Li5ZrNAs2 (P4/mmm)

Li5ZrNAs2 was built from Li5TiNAs2 (P4/mmm; itself a randomly generated crystal) by replacing Ti by Zr.

We optimised the atoms and lattice with plane-wave PBEsol in Quantum ESPRESSO, keeping the symmetry. For comparison we relaxed it with the machine-learned potential MACE-MPA-0 and LDA (VASP).

Computing times, on virtual CPUs of a shared server
Method | k-points | One run
PBEsol (Quantum ESPRESSO) | 6×6×8 | 3 min on 8 CPUs
LDA (VASP) | 6×6×8 | not given
r2SCAN (VASP) | 6×6×8 | not given
MACE-MPA-0 | n/a | under 1 s on 1 CPU
One run is the wall time to compute the 9-atom cell from scratch, at fixed geometry with those k-points, plus any analysis of its bands, orbitals and charges, which differs between methods.

A machine-learned potential finds that this structure, once disturbed, distorts and gains at least 10 meV per atom. The density of states is a broadened average over interpolated bands, and can be 20% or more from the value at the Fermi level itself. A review of the runs doubts the density of states, as the k-mesh, or the interpolation on it, may be too coarse. A review of the runs doubts the density of states, as the average over energy may be far from the value at the Fermi level itself, and can even change the other way.

The crystal is tetragonal (P4/mmm). Its primitive cell in POSCAR format:
Li5ZrNAs2
1.0
5.6056 0 0
0 5.6056 0
0 0 4.2678
Li N Zr As
5 1 1 2
Direct
0.5 0.5 0
0.2426 0.7574 0.5
0.2426 0.2426 0.5
0.7574 0.2426 0.5
0.7574 0.7574 0.5
0 0 0.5
0 0 0
0.5 0 0
0 0.5 0

Property | PBEsol | MACE-MPA-0 | LDA
Formation energy (eV/atom) | −0.793 | −0.759 | −0.870
Volume per atom (Å³) | 14.90 | 15.15 | 14.55
Bulk modulus (GPa) | n/a | 64 | n/a
Density of states at E_F (states/eV per atom) | 0.11 | n/a | 0.11

It has no band gap in PBEsol.

At 0 K, MACE-MPA-0 finds it unstable, with imaginary vibration at the zone centre (down to 131i cm⁻¹).